Relaxed crystal structures

TaCoSi (Pnma), relaxed in r2SCAN:
{"group": "Pnma", "cell": {"a": 6.179, "b": 3.631, "c": 6.973}, "sites": [["Ta", "4c", 0.0193, 0.25, 0.6798], ["Co", "4c", 0.1404, 0.25, 0.064], ["Si", "4c", 0.7756, 0.25, 0.1171]]}

Co2Si3 (P-4c2), relaxed in r2SCAN:
{"group": "P-4c2", "cell": {"a": 5.35, "c": 8.336}, "sites": [["Co", "2b", 0.5, 0.5, 0.25], ["Co", "2c", 0, 0, 0], ["Co", "4i", 0, 0.5, 0.1304], ["Si", "8j", 0.3481, 0.1993, 0.0943], ["Si", "4f", 0.1724, 0.1724, 0.75]]}

Fe2Si3 (P-4c2), relaxed in r2SCAN:
{"group": "P-4c2", "cell": {"a": 5.281, "c": 8.365}, "sites": [["Fe", "2b", 0.5, 0.5, 0.25], ["Fe", "2c", 0, 0, 0], ["Fe", "4i", 0, 0.5, 0.129], ["Si", "8j", 0.3528, 0.2087, 0.0902], ["Si", "4f", 0.1747, 0.1747, 0.75]]}

Co2BeSi (Fm-3m), relaxed in r2SCAN:
{"group": "Fm-3m", "cell": {"a": 5.308}, "sites": [["Co", "8c", 0.25, 0.25, 0.25], ["Be", "4a", 0, 0, 0], ["Si", "4b", 0.5, 0.5, 0.5]]}

TaCoOsBe (F-43m), relaxed in r2SCAN:
{"group": "F-43m", "cell": {"a": 5.908}, "sites": [["Ta", "4a", 0, 0, 0], ["Be", "4b", 0.5, 0.5, 0.5], ["Co", "4c", 0.25, 0.25, 0.25], ["Os", "4d", 0.75, 0.75, 0.75]]}

CoIrBeSi (F-43m), relaxed in r2SCAN:
{"group": "F-43m", "cell": {"a": 5.57}, "sites": [["Be", "4a", 0, 0, 0], ["Si", "4b", 0.5, 0.5, 0.5], ["Co", "4c", 0.25, 0.25, 0.25], ["Ir", "4d", 0.75, 0.75, 0.75]]}

Co2Ni2Be3Si (R-3m), relaxed in r2SCAN:
{"group": "R-3m", "cell": {"a": 3.712, "c": 18.181}, "sites": [["Si", "3a", 0, 0, 0], ["Ni", "6c", 0, 0, 0.1268], ["Be", "6c", 0, 0, 0.2503], ["Co", "6c", 0, 0, 0.3762], ["Be", "3b", 0, 0, 0.5]]}

CoIr3Be3 (R-3), relaxed in r2SCAN:
{"group": "R-3", "cell": {"a": 10.52, "c": 4.799}, "sites": [["Co", "3a", 0, 0, 0], ["Co", "3b", 0, 0, 0.5], ["Ir", "18f", 0.2401, 0.1917, 0.3252], ["Be", "18f", 0.2363, 0.1865, 0.8263]]}

ReCoBe (Imma), relaxed in r2SCAN:
{"group": "Imma", "cell": {"a": 4.461, "b": 4.536, "c": 6.27}, "sites": [["Re", "4e", 0, 0.25, 0.1215], ["Co", "4b", 0, 0, 0.5], ["Be", "4d", 0.25, 0.25, 0.75]]}

ReCo2 (Fd-3m), relaxed in r2SCAN:
{"group": "Fd-3m", "origin": 2, "cell": {"a": 6.576}, "sites": [["Re", "8a", 0.125, 0.125, 0.125], ["Co", "16d", 0.5, 0.5, 0.5]]}
